Relaxed structures: I41/amd Sn(110) on Pm-3m BaNbO3(100)

5 cells of Sn(110) on 4 of BaNbO3(100), with [1-10] along [010]; the film is strained by +2.6% and −1.0% in the plane and −0.3% along its normal. The learned potential PET-MAD placed the film on the substrate, for up to three pairs of terminations. DFT then relaxed up to 6 Å on each side of the interface, with the rest of the substrate held and the rest of the film rigid, and the same atoms of each slab alone.

The interface (Ba12Nb12O36Sn30), relaxed in r2SCAN+rVV10:
90
Lattice="-8.1741 0 0 -4.0871 -8.1741 0 0 0 38.4" pbc="T T F"
O -10.221 -6.135 7.616
O -6.134 -6.135 7.616
O -6.134 -2.048 7.616
O -2.047 -2.048 7.616
Ba -8.168 -4.088 7.7
Ba -4.081 -4.088 7.7
Ba -8.168 -0.001 7.7
Ba -4.081 -0.001 7.7
Nb -10.218 -6.133 9.63
O -8.174 -6.132 9.629
Nb -6.131 -6.133 9.63
O -4.087 -6.132 9.629
O -10.216 -4.09 9.629
O -6.129 -4.09 9.629
O -8.174 -2.045 9.629
Nb -6.131 -2.046 9.63
O -4.087 -2.045 9.629
Nb -2.044 -2.046 9.63
O -6.129 -0.003 9.629
O -2.042 -0.003 9.629
O -10.218 -6.131 11.681
O -6.131 -6.131 11.681
Ba -8.177 -4.091 11.715
Ba -4.09 -4.091 11.715
O -6.131 -2.044 11.681
O -2.044 -2.044 11.681
Ba -4.09 -0.004 11.715
Ba -0.003 -0.004 11.715
O -6.133 -8.17 13.704
O -8.181 -6.129 13.721
Nb -6.133 -6.131 13.742
O -4.085 -6.13 13.722
O -6.133 -4.087 13.704
O -2.045 -4.085 13.729
Nb -6.133 -2.053 13.746
O -8.176 -2.042 13.713
O -4.088 -2.042 13.712
Nb -2.045 -2.03 13.746
O -6.133 0 13.727
Nb -10.221 -6.128 13.776
O -6.134 -6.127 15.748
O -6.13 -2.086 15.747
O -10.218 -6.129 15.788
O -2.044 -1.991 15.75
Ba -12.249 -8.154 15.863
Ba -8.185 -8.152 15.863
Ba -8.182 -4.096 15.862
Ba -4.077 -4.095 15.859
O -6.133 -8.121 17.695
O -6.133 -4.124 17.68
O -2.049 -4.006 17.696
O -8.179 -2.039 17.741
O -4.089 -2.034 17.743
O -6.135 -0.066 17.683
O -8.208 -6.122 17.8
Nb -6.112 -6.123 17.79
O -4.07 -6.118 17.793
Nb -6.125 -2.025 17.777
Nb -2.039 -2.045 17.775
Nb -10.203 -6.113 17.912
Sn -10.299 -7.704 20.539
Sn -10.23 -4.583 20.616
Sn -6.181 -6.087 20.733
Sn -6.155 -2.671 20.672
Sn -2.067 -1.335 20.679
Sn -4.374 -7.903 22.469
Sn -8.452 -6.321 22.525
Sn -4.356 -4.596 22.485
Sn -8.391 -3.03 22.528
Sn -4.298 -1.349 22.561
Sn -6.448 -7.556 24.689
Sn -10.537 -5.908 24.712
Sn -6.413 -4.311 24.726
Sn -2.379 -2.67 24.687
Sn -6.424 -1.025 24.714
Sn -8.635 -7.997 26.707
Sn -4.548 -6.362 26.707
Sn -8.635 -4.727 26.707
Sn -4.548 -3.092 26.707
Sn -8.635 -1.457 26.707
Sn -10.678 -7.193 28.818
Sn -6.591 -5.558 28.818
Sn -2.504 -3.923 28.818
Sn -6.591 -2.288 28.818
Sn -2.504 -0.653 28.818
Sn -4.551 -7.997 30.814
Sn -8.638 -6.362 30.814
Sn -4.551 -4.728 30.814
Sn -8.638 -3.093 30.814
Sn -4.551 -1.458 30.814

The strained slab of I41/amd Sn(110) alone (Sn30), relaxed in r2SCAN+rVV10:
30
Lattice="-8.1741 0 0 -4.0871 -8.1741 0 0 0 24" pbc="T T F"
Sn -10.227 -7.789 6.892
Sn -6.141 -6.154 6.892
Sn -10.228 -4.519 6.893
Sn -6.141 -2.885 6.893
Sn -2.053 -1.251 6.893
Sn -4.345 -7.902 8.79
Sn -8.432 -6.267 8.79
Sn -4.345 -4.632 8.791
Sn -8.432 -2.998 8.792
Sn -4.345 -1.363 8.791
Sn -6.415 -7.61 11.002
Sn -10.502 -5.976 11.003
Sn -6.415 -4.341 11.003
Sn -2.328 -2.705 11.003
Sn -6.415 -1.071 11.003
Sn -8.671 -7.876 12.986
Sn -4.584 -6.241 12.986
Sn -8.671 -4.606 12.986
Sn -4.584 -2.971 12.986
Sn -8.671 -1.337 12.986
Sn -10.714 -7.072 15.097
Sn -6.627 -5.437 15.097
Sn -2.54 -3.802 15.097
Sn -6.627 -2.167 15.097
Sn -2.54 -0.532 15.097
Sn -4.587 -7.876 17.094
Sn -8.674 -6.242 17.094
Sn -4.587 -4.607 17.094
Sn -8.674 -2.972 17.094
Sn -4.587 -1.337 17.094

The interface (Ba12Nb12O36Sn30), relaxed in r2SCAN+rVV10:
90
Lattice="-8.1741 0 0 -4.0871 -8.1741 0 0 0 38.4" pbc="T T F"
O -8.174 -6.13 7.427
O -4.087 -6.13 7.427
O -6.132 -4.088 7.426
O -2.045 -4.088 7.426
O -8.174 -2.042 7.427
O -4.087 -2.042 7.427
O -6.132 -0.001 7.426
O -2.045 -0.001 7.426
Nb -10.217 -6.13 7.495
Nb -6.13 -6.13 7.495
Nb -6.13 -2.043 7.495
Nb -2.043 -2.043 7.495
O -10.216 -6.131 9.432
O -6.129 -6.131 9.432
Ba -8.176 -4.089 9.389
Ba -4.089 -4.089 9.389
O -6.129 -2.044 9.432
O -2.042 -2.044 9.432
Ba -4.089 -0.002 9.389
Ba -0.002 -0.002 9.389
Nb -10.216 -6.131 11.494
O -8.173 -6.13 11.489
Nb -6.129 -6.131 11.494
O -4.085 -6.13 11.489
O -10.216 -4.087 11.488
O -6.128 -4.087 11.488
O -8.173 -2.043 11.489
Nb -6.129 -2.044 11.494
O -4.085 -2.043 11.489
Nb -2.042 -2.044 11.494
O -6.128 0 11.488
O -2.041 0 11.488
O -10.208 -6.13 13.543
O -6.133 -6.13 13.54
Ba -8.165 -4.087 13.546
Ba -4.079 -4.087 13.542
O -6.132 -2.045 13.54
O -2.035 -2.044 13.543
Ba -8.165 -0.001 13.544
Ba -4.078 0.001 13.544
O -6.116 -4.088 15.542
O -6.115 -8.169 15.551
Nb -10.204 -6.131 15.619
O -8.167 -6.132 15.589
Nb -6.109 -6.13 15.619
O -4.08 -6.128 15.552
O -10.202 -4.086 15.572
O -8.167 -2.041 15.585
Nb -6.11 -2.044 15.619
O -4.08 -2.046 15.558
Nb -2.028 -2.042 15.619
O -6.115 -0.004 15.555
O -10.27 -6.16 17.504
O -6.124 -6.107 17.506
O -6.132 -2.074 17.506
O -2.089 -2.005 17.505
Ba -8.121 -8.142 17.79
Ba -8.109 -4.091 17.8
Ba -4.034 -4.084 17.782
Ba -8.121 -0.032 17.795
Sn -9.809 -5.758 20.834
Sn -1.643 -2.494 20.839
Sn -5.827 -7.382 20.888
Sn -5.856 -4.094 20.911
Sn -5.813 -0.829 20.883
Sn -3.968 -5.822 22.676
Sn -3.969 -2.55 22.684
Sn -8.072 -0.913 22.746
Sn -8.079 -7.456 22.754
Sn -8.081 -4.183 22.78
Sn -6.046 -5.601 24.932
Sn -6.047 -2.335 24.935
Sn -1.972 -0.692 24.948
Sn -10.149 -7.232 24.953
Sn -1.98 -3.957 24.96
Sn -4.229 -7.498 26.928
Sn -8.316 -5.863 26.928
Sn -4.229 -4.229 26.928
Sn -8.316 -2.594 26.928
Sn -4.229 -0.959 26.928
Sn -6.272 -6.694 29.039
Sn -10.359 -5.059 29.039
Sn -6.272 -3.424 29.039
Sn -2.185 -1.79 29.039
Sn -6.272 -0.155 29.039
Sn -8.319 -7.499 31.036
Sn -4.232 -5.864 31.036
Sn -8.319 -4.229 31.036
Sn -4.232 -2.594 31.036
Sn -8.319 -0.959 31.036
